Relaxed point defects in MgSn2O3 (Pnma)

Each is one defect in a periodic cell, named by the atoms that it adds and removes. Nearby atoms may have rearranged, and its site needn't be the most stable one. Unless it was free, the lattice is the bulk crystal's, which may come from another functional.

One O vacancy (Mg16O47Sn32, charge +2), relaxed in r2SCAN:
95
Lattice="6.2958 -7.2416 0 6.2958 7.2416 0 0 0 16.4862" pbc="T T T"
Sn 7.784 -0.838 0.073
Sn 7.788 2.649 0.071
O 6.907 -2.683 0.79
O 6.908 4.493 0.79
O 6.831 0.906 0.885
O 8.221 -4.644 2.142
O 1.924 -0.788 2.141
O 8.334 -0.914 2.217
O 8.333 2.724 2.216
Sn 4.049 -0.892 2.71
Sn 4.051 2.701 2.709
Sn 4.046 -4.517 2.795
Mg 7.686 -2.744 2.783
Sn 10.344 -0.915 2.795
Mg 7.703 0.905 2.809
Mg 7.686 4.554 2.783
Mg 1.555 0.905 3.094
O 9.651 -2.793 3.784
O 3.354 -2.639 3.784
O 3.431 0.905 3.839
O 9.689 0.904 3.828
O 6.511 -2.703 4.381
O 6.529 0.905 4.403
O 6.512 4.512 4.381
O 6.51 -6.336 4.488
Sn 7.129 -4.477 5.545
Mg 4.468 -2.68 5.47
Sn 0.833 -0.954 5.544
Sn 7.175 -0.909 5.482
Mg 4.548 0.905 5.493
Mg 10.808 0.905 5.489
Sn 7.175 2.718 5.482
Mg 4.468 4.49 5.47
O 5.104 -4.495 5.998
O 5.164 -0.904 6.023
O 11.399 -0.937 5.998
O 5.164 2.714 6.024
O 3.672 -2.694 7.395
O 9.967 -2.737 7.396
O 3.695 0.905 7.398
O 9.989 0.905 7.404
Sn 4.59 -4.511 8.183
Sn 4.612 -0.904 8.192
Sn 10.885 -0.921 8.182
Sn 4.611 2.714 8.192
Sn 7.958 -2.73 8.297
Sn 1.683 0.905 8.307
Sn 7.967 0.905 8.297
Sn 7.958 4.54 8.296
O 2.595 -0.903 9.093
O 8.877 -0.917 9.079
O 2.595 2.713 9.094
O 8.877 2.727 9.079
O 7.42 -2.726 10.461
O 1.162 0.905 10.49
O 7.444 0.905 10.486
O 7.42 4.536 10.46
Mg 8.085 -4.515 11.01
Sn 5.406 -2.721 10.994
Mg 1.789 -0.916 11.009
Mg 8.062 -0.922 10.991
Sn 5.42 0.905 11.002
Sn 11.732 0.906 10.979
Mg 8.061 2.732 10.99
Sn 5.407 4.532 10.995
O 6.072 -4.537 12.09
O 6.075 -0.918 12.082
O 6.074 2.728 12.082
O 6.072 6.348 12.09
O 2.923 -0.963 12.668
O 9.184 -0.93 12.656
O 9.183 2.741 12.655
O 2.923 2.773 12.668
Mg 4.936 -4.558 13.691
Sn 8.601 -2.694 13.733
Mg 4.936 -0.916 13.697
Mg 11.229 -0.874 13.689
Sn 2.267 0.905 13.679
Sn 8.465 0.906 13.656
Mg 4.936 2.726 13.697
Sn 8.601 4.503 13.734
O 4.275 0.905 14.24
O 4.344 -2.763 14.292
O 10.507 0.905 14.272
O 4.344 4.573 14.293
O 5.769 -0.895 15.63
O 5.769 2.706 15.631
O 5.784 -4.652 15.767
O 5.784 6.462 15.769
Sn 10.866 0.905 16.338
Sn 4.853 -2.698 16.421
Sn 4.825 0.905 16.396
Sn 4.851 4.509 16.422
Sn 7.83 -4.404 16.482
Sn 1.536 -1.027 16.479

One O vacancy (Mg16O47Sn32, charge +1, atomic moments summing to 0.5 μB), loosely relaxed in r2SCAN:
95
Lattice="6.2958 -7.2416 0 6.2958 7.2416 0 0 0 16.4862" pbc="T T T"
Sn 7.753 -4.584 0.044
Sn 1.458 -0.847 0.043
Sn 7.794 -0.898 0.063
Sn 7.794 2.708 0.063
O 6.895 -2.735 0.803
O 6.894 4.546 0.803
O 6.87 0.905 0.854
O 8.282 -4.608 2.221
O 8.336 -0.919 2.216
O 1.986 -0.824 2.221
O 8.336 2.729 2.216
Sn 4.069 -0.907 2.729
Sn 4.069 2.716 2.729
Sn 4.058 -4.517 2.775
Mg 7.695 -2.744 2.769
Sn 10.354 -0.915 2.776
Mg 7.708 0.905 2.781
Mg 7.695 4.554 2.769
Mg 1.573 0.905 3.066
O 9.683 -2.755 3.806
O 3.388 -2.677 3.806
O 9.701 0.905 3.825
O 3.452 0.905 3.855
O 6.538 -2.707 4.39
O 6.553 0.905 4.401
O 6.538 4.517 4.39
O 6.539 -6.337 4.485
Sn 7.158 -4.484 5.538
Mg 4.495 -2.691 5.474
Sn 0.862 -0.948 5.537
Sn 7.195 -0.908 5.478
Mg 4.565 0.905 5.492
Mg 10.824 0.905 5.48
Sn 7.196 2.718 5.479
Mg 4.494 4.501 5.474
O 5.132 -4.503 6.008
O 5.181 -0.906 6.026
O 11.427 -0.928 6.008
O 5.181 2.717 6.025
O 3.681 -2.7 7.395
O 9.976 -2.73 7.395
O 3.7 0.906 7.398
O 9.991 0.905 7.4
Sn 4.598 -4.516 8.185
Sn 4.616 -0.905 8.192
Sn 10.895 -0.915 8.185
Sn 4.616 2.716 8.192
Sn 7.96 -2.723 8.302
Sn 1.678 0.905 8.306
Sn 7.968 0.905 8.308
Sn 7.96 4.534 8.302
O 2.592 -0.903 9.094
O 8.882 -0.914 9.088
O 2.593 2.713 9.094
O 8.882 2.724 9.088
O 7.41 -2.723 10.46
O 1.134 0.905 10.477
O 7.436 0.905 10.484
O 7.41 4.534 10.46
Mg 8.063 -4.52 11.012
Sn 5.393 -2.716 10.995
Mg 1.767 -0.911 11.012
Mg 8.054 -0.921 11.01
Sn 5.408 0.905 10.996
Sn 11.704 0.905 10.986
Mg 8.053 2.731 11.01
Sn 5.392 4.527 10.995
O 6.043 -4.533 12.078
O 6.055 -0.911 12.074
O 6.054 2.721 12.073
O 6.043 6.344 12.079
O 2.911 -0.926 12.648
O 2.911 2.736 12.648
O 9.174 -0.928 12.663
O 9.174 2.738 12.663
Mg 4.876 -4.531 13.677
Mg 4.925 -0.905 13.702
Mg 11.171 -0.9 13.677
Sn 2.262 0.905 13.688
Sn 8.47 0.906 13.679
Mg 4.925 2.715 13.702
Sn 8.557 -2.734 13.752
Sn 8.557 4.542 13.752
O 4.297 -2.721 14.273
O 4.274 0.905 14.259
O 10.5 0.905 14.25
O 4.298 4.531 14.273
O 5.78 -0.9 15.629
O 5.78 2.71 15.629
O 5.718 -4.58 15.657
O 5.719 6.39 15.657
Sn 10.96 0.904 16.317
Sn 4.851 -2.701 16.416
Sn 4.856 0.905 16.415
Sn 4.85 4.511 16.417

One Mg vacancy (Mg15O48Sn32, charge -2), relaxed in r2SCAN:
95
Lattice="6.2958 -7.2416 0 6.2958 7.2416 0 0 0 16.4862" pbc="T T T"
Sn 7.78 -4.547 0.127
Sn 1.485 -0.884 0.126
Sn 7.753 -0.904 0.055
Sn 7.754 2.716 0.055
O 6.824 -6.337 0.623
O 6.812 -2.671 0.841
O 6.811 4.482 0.841
O 6.838 0.906 0.855
O 8.332 -4.421 2.153
O 2.037 -1.01 2.152
O 8.335 -0.894 2.215
O 8.335 2.705 2.215
Sn 4.067 -4.512 2.774
Mg 7.669 -2.691 2.751
Sn 10.364 -0.918 2.774
Sn 3.961 -0.828 2.765
Mg 7.706 0.906 2.783
Sn 3.96 2.638 2.765
Mg 7.667 4.503 2.75
O 9.688 0.905 3.847
O 3.402 -2.729 3.871
O 9.697 -2.702 3.871
O 3.551 0.905 3.952
O 6.545 -2.688 4.391
O 6.544 4.499 4.39
O 6.368 -6.337 4.54
O 6.64 0.906 4.466
Sn 7.199 -4.617 5.345
Sn 0.903 -0.815 5.345
Mg 4.581 -2.686 5.462
Sn 7.269 -0.945 5.488
Mg 4.681 0.906 5.517
Mg 10.839 0.906 5.485
Sn 7.269 2.757 5.489
Mg 4.581 4.498 5.461
O 5.176 -4.487 6.054
O 5.262 -0.912 6.092
O 11.471 -0.944 6.053
O 5.262 2.723 6.092
O 3.714 -2.682 7.412
O 10.01 -2.749 7.411
O 3.75 0.906 7.421
O 10.022 0.906 7.412
Sn 4.651 -4.507 8.164
Sn 4.649 -0.905 8.212
Sn 10.947 -0.924 8.163
Sn 4.65 2.717 8.213
Sn 7.985 -2.729 8.297
Sn 1.692 0.905 8.292
Sn 8.003 0.906 8.309
Sn 7.984 4.54 8.297
O 2.603 -0.894 9.113
O 8.906 -0.913 9.097
O 2.604 2.705 9.114
O 8.906 2.725 9.097
O 7.408 -2.717 10.475
O 1.092 0.905 10.462
O 7.421 0.905 10.472
O 7.408 4.527 10.475
Mg 8.027 -4.534 11.02
Sn 5.382 -2.712 11.002
Mg 1.731 -0.898 11.02
Mg 8.051 -0.91 11.018
Sn 5.391 0.905 10.998
Sn 11.663 0.905 11.003
Mg 8.051 2.72 11.018
Sn 5.382 4.523 11.002
O 6.022 -4.525 12.07
O 6.028 -0.899 12.076
O 6.028 2.709 12.076
O 6.022 6.335 12.07
O 2.871 -0.894 12.637
O 9.186 -0.899 12.641
O 2.871 2.704 12.637
O 9.186 2.71 12.641
Mg 4.893 -4.507 13.714
Sn 8.517 -2.736 13.735
Mg 4.88 -0.894 13.708
Mg 11.188 -0.924 13.714
Sn 2.21 0.905 13.747
Sn 8.551 0.906 13.726
Mg 4.88 2.704 13.708
Sn 8.517 4.545 13.735
O 4.242 -2.696 14.222
O 4.237 0.905 14.241
O 10.582 0.905 14.223
O 4.243 4.506 14.222
O 5.715 -4.471 15.608
O 5.727 -0.884 15.611
O 5.728 2.695 15.611
O 5.714 6.281 15.607
Sn 4.812 -2.712 16.428
Sn 4.803 0.905 16.433
Sn 11.152 0.905 16.402
Sn 4.812 4.523 16.428

One Mg vacancy (Mg15O48Sn32, charge -1, atomic moments summing to 0.8 μB), relaxed in r2SCAN:
95
Lattice="6.2958 -7.2416 0 6.2958 7.2416 0 0 0 16.4862" pbc="T T T"
Sn 7.765 -4.545 0.145
Sn 1.47 -0.887 0.144
Sn 7.753 -0.9 0.067
Sn 7.754 2.71 0.067
O 6.811 -6.337 0.61
O 6.8 -2.669 0.829
O 6.826 0.905 0.85
O 6.8 4.48 0.829
O 8.298 -4.421 2.164
O 2.003 -1.01 2.164
O 8.323 -0.894 2.217
O 8.323 2.705 2.217
Sn 4.057 -4.514 2.768
Mg 7.646 -2.685 2.755
Sn 10.352 -0.916 2.769
Sn 3.933 -0.833 2.755
Mg 7.698 0.905 2.794
Sn 3.933 2.644 2.754
Mg 7.646 4.496 2.755
O 9.687 0.905 3.836
O 3.409 -2.716 3.858
O 9.704 -2.715 3.858
O 3.552 0.906 3.938
O 6.527 -2.686 4.386
O 6.527 4.498 4.386
O 6.356 -6.336 4.517
O 6.627 0.906 4.465
Sn 7.184 -4.618 5.333
Sn 0.888 -0.812 5.333
Mg 4.576 -2.684 5.466
Sn 7.258 -0.945 5.493
Mg 4.674 0.906 5.518
Mg 10.832 0.905 5.486
Sn 7.259 2.756 5.494
Mg 4.575 4.495 5.466
O 5.171 -4.488 6.042
O 11.467 -0.943 6.042
O 5.257 -0.91 6.089
O 5.257 2.721 6.089
O 3.717 -2.684 7.41
O 10.013 -2.747 7.41
O 3.752 0.906 7.42
O 10.025 0.905 7.409
Sn 4.654 -4.508 8.16
Sn 4.648 -0.905 8.212
Sn 10.951 -0.923 8.161
Sn 4.648 2.716 8.212
Sn 7.993 -2.729 8.294
Sn 1.701 0.906 8.286
Sn 8.012 0.905 8.308
Sn 7.994 4.539 8.294
O 2.607 -0.894 9.11
O 8.913 -0.914 9.094
O 2.607 2.704 9.11
O 8.913 2.725 9.095
O 7.42 -2.717 10.476
O 1.103 0.905 10.461
O 7.437 0.905 10.476
O 7.42 4.527 10.477
Mg 8.039 -4.534 11.015
Sn 5.398 -2.71 10.999
Mg 1.744 -0.897 11.015
Mg 8.067 -0.911 11.014
Sn 5.408 0.905 10.993
Sn 11.679 0.905 10.999
Mg 8.067 2.721 11.014
Sn 5.398 4.522 10.999
O 6.039 -4.526 12.075
O 6.046 -0.899 12.081
O 6.045 2.71 12.081
O 6.039 6.336 12.075
O 2.875 -0.889 12.646
O 2.875 2.7 12.645
O 9.192 -0.907 12.652
O 9.193 2.718 12.651
Mg 4.903 -4.503 13.71
Sn 8.528 -2.735 13.735
Mg 4.891 -0.89 13.701
Mg 11.199 -0.928 13.71
Sn 2.221 0.906 13.75
Sn 8.561 0.906 13.723
Mg 4.891 2.701 13.701
Sn 8.528 4.545 13.735
O 4.255 -2.692 14.235
O 10.597 0.905 14.232
O 4.254 4.502 14.235
O 4.247 0.906 14.257
O 5.712 -4.463 15.632
O 5.727 -0.879 15.628
O 5.727 2.69 15.628
O 5.712 6.273 15.631
Sn 4.807 -2.698 16.422
Sn 4.801 0.905 16.431
Sn 11.142 0.906 16.391
Sn 4.807 4.509 16.423

One Sn vacancy (Mg16O48Sn31, charge -2), loosely relaxed in r2SCAN:
95
Lattice="6.2958 -7.2416 0 6.2958 7.2416 0 0 0 16.4862" pbc="T T T"
Sn 7.808 -4.541 0.048
Sn 1.512 -0.891 0.048
Sn 7.728 -0.907 0.043
Sn 7.726 2.716 0.044
O 6.816 0.904 0.828
O 6.868 -6.337 0.883
O 6.875 -2.751 0.871
O 6.874 4.561 0.871
O 8.356 -4.532 2.25
O 2.06 -0.899 2.249
O 8.31 -0.901 2.257
O 8.309 2.711 2.257
Sn 4.082 -0.899 2.741
Mg 7.649 0.905 2.749
Sn 4.082 2.709 2.741
Sn 4.039 -4.533 2.761
Mg 7.708 -2.726 2.772
Sn 10.335 -0.899 2.761
Mg 1.421 0.905 2.778
Mg 7.708 4.536 2.772
O 3.415 -2.714 3.843
O 9.712 -2.718 3.844
O 3.429 0.905 3.841
O 9.685 0.905 3.86
O 6.573 -6.336 4.412
O 6.571 -2.721 4.413
O 6.551 0.905 4.414
O 6.571 4.53 4.413
Sn 7.208 -4.528 5.492
Mg 4.55 -2.718 5.469
Sn 0.911 -0.904 5.492
Sn 7.21 -0.906 5.483
Mg 4.555 0.905 5.471
Mg 10.836 0.905 5.469
Sn 7.209 2.716 5.484
Mg 4.55 4.528 5.47
O 5.183 -4.53 6.012
O 5.185 -0.91 6.021
O 11.479 -0.902 6.012
O 5.185 2.719 6.021
O 3.697 -2.723 7.393
O 9.993 -2.709 7.394
O 3.691 0.904 7.384
O 9.969 0.905 7.378
Sn 4.605 -4.537 8.191
Sn 4.605 -0.906 8.193
Sn 10.901 -0.896 8.191
Sn 4.604 2.715 8.194
Sn 7.95 -2.72 8.326
Sn 1.66 0.905 8.333
Sn 7.94 0.904 8.327
Sn 7.95 4.529 8.325
O 2.585 -0.904 9.084
O 8.871 -0.895 9.103
O 2.584 2.714 9.084
O 8.87 2.704 9.102
O 7.381 -2.727 10.427
O 7.383 4.537 10.427
O 1.141 0.903 10.486
O 7.362 0.905 10.48
Sn 5.337 -2.716 11.001
Mg 7.998 -0.917 11.03
Sn 11.712 0.901 11.026
Mg 7.998 2.727 11.028
Sn 5.339 4.529 11
Mg 8.072 -4.517 11.079
Mg 1.787 -0.916 11.071
Sn 5.34 0.905 11.103
O 6.044 -4.536 12.106
O 6.031 -0.955 12.064
O 6.03 2.766 12.064
O 6.039 6.343 12.108
O 3.094 -1.349 12.427
O 3.09 3.159 12.43
O 9.184 -0.856 12.631
O 9.186 2.664 12.629
Mg 4.908 -4.542 13.738
Sn 8.545 -2.705 13.682
Mg 4.754 -0.929 13.657
Mg 11.202 -0.892 13.74
Sn 8.528 0.905 13.728
Mg 4.751 2.738 13.656
Sn 8.55 4.515 13.676
O 4.472 0.905 14.203
O 10.55 0.905 14.298
O 4.248 -2.783 14.356
O 4.246 4.591 14.356
O 5.777 -4.566 15.645
O 5.775 6.375 15.645
O 5.73 -0.985 15.661
O 5.729 2.795 15.662
Sn 4.757 0.905 16.243
Sn 4.831 -2.748 16.442
Sn 4.829 4.557 16.443
Sn 11.142 0.905 16.457

One interstitial O atom (Mg16O49Sn32, charge -2), relaxed in r2SCAN:
97
Lattice="6.2958 -7.2416 0 6.2958 7.2416 0 0 0 16.4862" pbc="T T T"
Sn 7.763 -4.565 0.078
Sn 7.764 2.754 0.078
Sn 7.782 -0.906 0.172
O 6.799 -6.37 0.785
O 6.799 4.559 0.786
O 6.861 -2.772 0.853
O 6.863 0.961 0.854
O 2.214 -0.906 2.008
O 8.262 -4.633 2.254
O 8.158 -0.906 2.299
O 8.263 2.822 2.255
Sn 10.45 -0.906 2.638
Sn 4.001 -4.432 2.741
Sn 4.127 -0.906 2.736
Mg 1.127 0.74 2.75
Sn 4 2.62 2.741
Mg 7.701 -2.759 2.796
Mg 7.702 0.947 2.796
Mg 7.423 4.689 2.75
O 6.256 6.336 3.276
O 9.774 -2.749 3.78
O 9.775 0.936 3.78
O 3.48 -2.646 3.879
O 3.48 0.834 3.879
O 6.562 -5.996 4.522
O 6.593 -2.702 4.452
O 6.593 0.891 4.452
O 6.562 4.184 4.523
Sn 0.791 -0.906 5.223
Mg 10.906 0.988 5.44
Mg 4.608 4.442 5.44
Mg 4.564 -2.673 5.52
Sn 7.266 -0.905 5.482
Mg 4.565 0.862 5.521
Sn 7.254 -4.43 5.6
Sn 7.257 2.616 5.603
O 11.415 -0.906 5.957
O 5.194 -4.441 6.147
O 5.255 -0.906 6.111
O 5.196 2.63 6.146
O 3.679 -2.677 7.438
O 10.033 -2.727 7.409
O 3.679 0.865 7.438
O 10.034 0.916 7.41
Sn 10.971 -0.906 8.122
Sn 4.615 -4.504 8.22
Sn 4.609 -0.906 8.241
Sn 4.614 2.692 8.219
Sn 8.004 -2.69 8.328
Sn 1.655 0.896 8.304
Sn 8.004 0.878 8.328
Sn 7.949 4.533 8.302
O 2.562 -0.907 9.133
O 8.962 -0.906 9.149
O 2.583 2.721 9.114
O 8.879 2.709 9.114
O 7.412 -2.706 10.511
O 1.089 0.908 10.49
O 7.412 0.893 10.511
O 7.385 4.521 10.49
Mg 8.026 -4.529 11.02
Sn 5.382 -2.705 11.013
Mg 1.711 -0.906 11.025
Mg 8.06 -0.906 11.037
Sn 5.382 0.893 11.013
Sn 11.658 0.91 11.004
Mg 8.026 2.716 11.02
Sn 5.363 4.518 11.003
O 6.019 -4.523 12.077
O 6.034 -0.906 12.102
O 6.019 2.711 12.078
O 6.008 6.335 12.079
O 2.866 -0.906 12.639
O 2.873 2.713 12.641
O 9.169 2.717 12.64
O 9.166 -0.906 12.674
Mg 4.886 -4.517 13.706
Sn 8.514 -2.731 13.734
Mg 4.906 -0.906 13.73
Mg 11.146 -0.906 13.698
Sn 2.225 0.897 13.722
Sn 8.514 0.92 13.734
Mg 4.886 2.705 13.707
Sn 8.521 4.532 13.722
O 4.252 -2.707 14.236
O 4.252 0.895 14.236
O 10.538 0.92 14.219
O 4.242 4.509 14.219
O 5.749 -4.514 15.596
O 5.777 -0.907 15.639
O 5.749 2.702 15.596
O 5.672 6.336 15.595
Sn 4.842 -2.724 16.423
Sn 4.844 0.912 16.422
Sn 11.073 0.908 16.407
Sn 4.777 4.523 16.407
Sn 1.462 -0.906 16.473

One interstitial O atom (Mg16O49Sn32, charge -1, atomic moments summing to 0.8 μB), relaxed in r2SCAN:
97
Lattice="6.2958 -7.2416 0 6.2958 7.2416 0 0 0 16.4862" pbc="T T T"
Sn 1.511 -0.906 -0.001
Sn 7.766 -4.542 0.081
Sn 7.77 -0.906 0.115
Sn 7.766 2.731 0.081
O 6.83 -6.364 0.769
O 6.83 4.552 0.769
O 6.852 -2.739 0.859
O 6.853 0.928 0.859
O 2.18 -0.905 2.062
O 8.257 -4.616 2.261
O 8.251 -0.906 2.269
O 8.258 2.804 2.261
Sn 3.999 -4.421 2.733
Sn 10.385 -0.907 2.707
Mg 1.106 0.758 2.734
Sn 3.998 2.609 2.732
Mg 7.403 4.673 2.734
Mg 7.693 -2.747 2.789
Sn 4.109 -0.906 2.753
Mg 7.693 0.935 2.789
O 6.129 6.336 3.178
O 9.781 -2.693 3.763
O 9.781 0.88 3.762
O 3.48 -2.668 3.878
O 3.481 0.856 3.878
O 6.595 -2.694 4.443
O 6.595 0.882 4.443
O 6.535 -6.018 4.497
O 6.535 4.206 4.498
Sn 7.037 6.336 5.181
Mg 4.561 -2.676 5.525
Sn 7.259 -0.906 5.505
Mg 4.562 0.865 5.525
Mg 10.881 0.988 5.454
Mg 4.585 4.442 5.454
Sn 7.243 -4.444 5.58
Sn 7.244 2.632 5.58
O 11.397 -0.906 5.944
O 5.192 -4.448 6.134
O 5.248 -0.906 6.106
O 5.193 2.636 6.135
O 3.684 -2.678 7.438
O 10.026 -2.73 7.408
O 3.684 0.865 7.438
O 10.026 0.918 7.408
Sn 10.957 -0.906 8.13
Sn 4.616 -4.504 8.219
Sn 4.616 -0.906 8.245
Sn 4.616 2.691 8.219
Sn 7.999 -2.696 8.329
Sn 1.66 0.894 8.301
Sn 7.998 0.884 8.328
Sn 7.956 4.535 8.301
O 2.57 -0.906 9.128
O 8.951 -0.906 9.138
O 2.585 2.716 9.108
O 8.881 2.714 9.107
O 7.421 -2.71 10.511
O 1.103 0.908 10.484
O 7.422 0.897 10.511
O 7.399 4.521 10.484
Mg 8.041 -4.53 11.023
Sn 5.393 -2.71 11.017
Mg 1.724 -0.906 11.025
Mg 8.067 -0.906 11.037
Sn 5.393 0.897 11.017
Sn 11.674 0.911 10.998
Mg 8.041 2.717 11.023
Sn 5.378 4.518 10.998
O 6.03 -4.533 12.089
O 6.045 -0.906 12.104
O 6.031 2.721 12.09
O 6.018 6.335 12.079
O 2.874 -0.906 12.649
O 9.178 -0.906 12.68
O 2.886 2.722 12.653
O 9.182 2.707 12.653
Mg 4.889 -4.529 13.716
Sn 8.513 -2.728 13.737
Mg 4.908 -0.906 13.724
Mg 11.154 -0.906 13.695
Sn 2.237 0.9 13.725
Sn 8.513 0.916 13.737
Mg 4.89 2.716 13.716
Sn 8.533 4.529 13.725
O 4.263 -2.714 14.25
O 4.263 0.901 14.25
O 10.535 0.911 14.27
O 4.239 4.519 14.27
O 5.734 -4.527 15.634
O 5.762 -0.906 15.639
O 5.734 2.715 15.635
O 5.72 6.336 15.586
Sn 4.827 -2.717 16.428
Sn 4.828 0.905 16.428
Sn 11.114 0.882 16.413
Sn 4.819 4.549 16.413

One interstitial Mg atom (Mg17O48Sn32, charge +2), loosely relaxed in r2SCAN:
97
Lattice="6.2958 -7.2416 0 6.2958 7.2416 0 0 0 16.4862" pbc="T T T"
Sn 7.69 -0.914 0.009
Sn 7.729 -4.564 0.053
Sn 7.728 2.74 0.051
O 6.802 -2.762 0.805
O 6.804 0.938 0.803
O 6.808 -6.557 1.021
O 6.801 4.747 1.031
O 8.396 -4.455 2.164
O 8.396 2.635 2.161
O 2.149 -0.909 2.321
O 8.115 -0.91 2.266
Mg 6.392 6.328 2.568
Sn 4.14 -4.67 2.744
Mg 7.544 -2.76 2.739
Mg 7.543 0.94 2.738
Sn 4.139 2.85 2.744
Sn 4.195 -0.91 2.76
Sn 10.059 -0.91 2.81
Mg 1.749 1.015 2.841
Mg 8.049 4.406 2.838
O 3.544 -2.818 3.773
O 3.542 0.998 3.774
O 9.613 -2.682 3.888
O 9.612 0.863 3.887
O 6.587 -6.678 4.099
O 6.591 4.85 4.104
O 6.54 -2.739 4.44
O 6.537 0.922 4.439
Sn 7.194 -4.501 5.486
Mg 4.559 -2.766 5.465
Sn 0.919 -0.908 5.507
Sn 7.173 -0.908 5.499
Mg 10.736 0.844 5.521
Mg 4.558 0.948 5.465
Sn 7.19 2.69 5.48
Mg 4.44 4.579 5.523
O 5.189 -4.621 5.946
O 5.187 2.803 5.946
O 5.136 -0.908 5.963
O 11.478 -0.909 6.055
O 3.72 -2.762 7.363
O 9.961 -2.717 7.405
O 3.721 0.945 7.365
O 9.961 0.895 7.403
Sn 4.606 -0.91 8.138
Sn 4.608 -4.55 8.198
Sn 10.884 -0.909 8.215
Sn 4.616 2.73 8.201
Sn 7.947 -2.746 8.29
Sn 1.682 0.913 8.297
Sn 7.954 0.924 8.296
Sn 7.981 4.511 8.3
O 2.601 -0.907 9.047
O 8.818 -0.914 9.047
O 2.602 2.723 9.096
O 8.896 2.702 9.097
O 7.378 -2.727 10.417
O 7.377 0.907 10.42
O 1.125 0.897 10.455
O 7.419 4.526 10.457
Mg 8.037 -4.526 11
Sn 5.361 -2.726 10.988
Mg 1.775 -0.909 10.996
Mg 7.996 -0.91 10.984
Sn 5.361 0.906 10.991
Sn 11.691 0.895 10.976
Mg 8.036 2.706 11.001
Sn 5.394 4.527 10.977
O 6.028 -4.526 12.063
O 6.019 -0.911 12.059
O 6.028 2.708 12.064
O 6.03 6.332 12.052
O 2.911 -0.91 12.644
O 9.124 -0.91 12.627
O 2.87 2.726 12.642
O 9.167 2.694 12.642
Mg 4.885 -4.56 13.688
Sn 8.497 -2.716 13.702
Mg 4.883 -0.91 13.7
Mg 11.163 -0.91 13.652
Sn 2.242 0.909 13.692
Sn 8.497 0.895 13.701
Mg 4.885 2.74 13.691
Sn 8.537 4.512 13.693
O 10.513 0.881 14.242
O 4.217 4.541 14.242
O 4.268 -2.748 14.267
O 4.269 0.928 14.268
O 5.758 6.335 15.557
O 5.717 -4.62 15.66
O 5.687 -0.91 15.651
O 5.719 2.801 15.663
Sn 4.784 -2.753 16.405
Sn 1.492 -0.911 16.423
Sn 11.056 0.849 16.374
Sn 4.785 0.934 16.406
Sn 4.767 4.575 16.372

One interstitial Sn atom (Mg16O48Sn33, charge +4), relaxed in r2SCAN:
97
Lattice="6.2958 -7.2416 0 6.2958 7.2416 0 0 0 16.4862" pbc="T T T"
Sn 7.751 -4.475 0.02
Sn 7.748 2.668 0.023
O 6.788 -2.739 0.79
O 6.788 0.929 0.791
O 6.793 -6.668 1.094
O 6.798 4.846 1.093
O 8.412 -4.416 2.161
O 8.417 2.601 2.162
O 8.058 -0.906 2.307
O 2.19 -0.908 2.431
Sn 6.282 6.331 2.548
Sn 4.176 -4.695 2.745
Mg 7.448 -2.772 2.724
Mg 7.449 0.96 2.723
Sn 4.172 2.879 2.745
Sn 4.24 -0.906 2.82
Sn 9.918 -0.907 2.943
Mg 1.833 1.058 2.888
Mg 8.135 4.368 2.889
O 3.613 -2.87 3.782
O 3.609 1.056 3.782
O 9.668 -2.665 3.958
O 9.671 0.851 3.958
O 6.629 -6.733 4.06
O 6.633 4.912 4.06
O 6.565 -2.715 4.482
O 6.564 0.905 4.481
Mg 4.562 -2.779 5.507
Sn 7.17 -0.905 5.544
Mg 4.559 0.966 5.507
Sn 7.255 -4.378 5.634
Sn 0.969 -0.909 5.581
Mg 10.774 0.863 5.608
Sn 7.252 2.57 5.632
Mg 4.472 4.564 5.61
O 5.244 -4.613 5.991
O 5.126 -0.906 5.969
O 5.241 2.799 5.991
O 11.523 -0.908 6.072
O 3.737 -2.762 7.395
O 3.736 0.948 7.396
O 9.991 -2.717 7.455
O 9.992 0.903 7.453
Sn 4.623 -0.907 8.156
Sn 4.631 -4.532 8.251
Sn 7.983 -2.755 8.317
Sn 10.903 -0.906 8.266
Sn 1.702 0.91 8.326
Sn 7.983 0.942 8.316
Sn 4.63 2.717 8.252
Sn 7.998 4.517 8.326
O 8.814 -0.906 9.043
O 2.627 -0.907 9.064
O 2.619 2.719 9.122
O 8.915 2.709 9.121
O 7.384 -2.724 10.406
O 7.383 0.911 10.406
O 1.139 0.896 10.465
O 7.435 4.532 10.465
Mg 8.037 -4.523 11.006
Sn 5.366 -2.722 10.992
Mg 1.792 -0.907 11.005
Mg 7.991 -0.906 10.981
Sn 5.366 0.909 10.992
Sn 11.707 0.9 10.982
Mg 8.037 2.71 11.006
Sn 5.411 4.528 10.982
O 6.048 -4.515 12.07
O 6.039 -0.906 12.063
O 6.048 2.702 12.07
O 6.043 6.335 12.057
O 9.115 -0.906 12.633
O 2.869 2.733 12.649
O 9.166 2.695 12.648
O 2.918 -0.907 12.663
Mg 11.149 -0.906 13.623
Mg 4.895 -4.559 13.68
Sn 8.483 -2.714 13.685
Mg 4.883 -0.906 13.691
Sn 2.246 0.918 13.684
Sn 8.484 0.902 13.686
Mg 4.894 2.745 13.679
Sn 8.542 4.51 13.684
O 10.503 0.886 14.24
O 4.206 4.543 14.239
O 4.272 -2.757 14.278
O 4.271 0.943 14.278
O 5.756 6.334 15.526
O 5.661 -0.906 15.649
O 5.725 -4.643 15.695
O 5.723 2.829 15.692
Sn 1.474 -0.908 16.312
Sn 11.015 0.845 16.332
Sn 4.717 4.582 16.33
Sn 4.756 -2.748 16.398
Sn 4.756 0.936 16.397
Sn 7.656 -0.905 16.462
